Relaxed point defects in MgSnO3 (R-3)

Each is one defect in a periodic cell, named by the atoms that it adds and removes. Nearby atoms may have rearranged, and its site needn't be the most stable one. Unless it was free, the lattice is the bulk crystal's, which may come from another functional.

One Sn vacancy (Mg16O48Sn15), relaxed in r2SCAN:
79
Lattice="5.2654 9.12 0 0 -18.24 0 0 6.08 -9.4013" pbc="T T T"
Sn 2.673 -4.548 -9.078
Sn 0.009 0.035 -9.142
Sn 5.25 0.015 -9.096
Sn 2.663 4.617 -9.132
O 1.068 -10.58 -8.253
O 3.693 -6.115 -8.326
O 3.389 -2.862 -8.258
O 1.037 -1.484 -8.272
O 3.399 -0.105 -8.285
O 0.805 1.673 -8.258
O 3.713 3.121 -8.258
O 0.856 4.407 -8.268
O 3.485 6.276 -8.319
O 3.457 9.004 -8.253
O 0.772 -7.434 -8.234
O 0.834 -4.705 -8.244
Mg 2.632 -7.573 -7.377
Mg 0.02 -3.02 -7.37
Mg 2.649 1.579 -7.385
Mg 0.018 -12.134 -7.057
Mg 0.014 -6.008 -6.723
Mg 2.616 -1.482 -6.739
Mg 2.691 7.629 -6.748
Mg 5.264 12.133 -6.747
O 4.399 -4.518 -6.087
O 4.42 -1.528 -5.978
O 1.707 6.155 -5.983
O 4.189 1.611 -5.854
O 4.555 7.472 -5.864
O 4.202 10.58 -5.86
O 1.802 -8.998 -5.819
O 1.852 -6.229 -5.824
O 1.642 -3.059 -5.821
O 1.829 0.225 -5.848
O 1.827 2.966 -5.814
O 4.442 4.746 -5.823
Sn 5.165 0.016 -5.127
Sn 2.803 -4.559 -5.021
Sn 0.021 0.003 -4.954
Sn 2.514 4.715 -5.009
Sn 2.615 -7.623 -4.438
Sn 0.038 -3.061 -4.446
Sn 2.619 1.595 -4.426
O 3.726 0.032 -3.564
O 0.743 -13.527 -3.495
O 3.695 -9.108 -3.537
O 0.791 -7.932 -3.548
O 3.388 -5.99 -3.528
O 1.176 -4.487 -3.538
O 0.808 -1.39 -3.538
O 0.816 1.376 -3.519
O 3.293 3.293 -3.529
O 3.437 5.949 -3.527
O 3.755 -3.346 -3.441
O 5.221 -3.172 -3.436
Mg 0.003 -6.022 -2.707
Mg 2.699 -1.505 -2.675
Mg 5.2 -6.099 -2.622
Mg 2.856 -10.642 -2.549
Mg 2.645 -4.604 -1.985
Mg 0.064 0.034 -1.998
Mg 2.679 4.59 -1.968
Mg 5.214 0.153 -1.915
O 1.852 -11.954 -1.178
O 1.862 -9.275 -1.203
O 4.462 -7.428 -1.152
O 1.568 -6.14 -1.195
O 1.89 -2.852 -1.188
O 4.272 -1.499 -1.195
O 1.919 -0.102 -1.185
O 4.408 1.794 -1.198
O 1.567 3.069 -1.165
O 4.564 4.473 -1.193
O 4.482 -4.697 -1.107
O 4.274 7.623 -1.127
Sn 0.022 -12.139 -0.295
Sn 2.64 -7.607 -0.277
Sn 0.068 -3.003 -0.272
Sn 2.609 1.576 -0.264
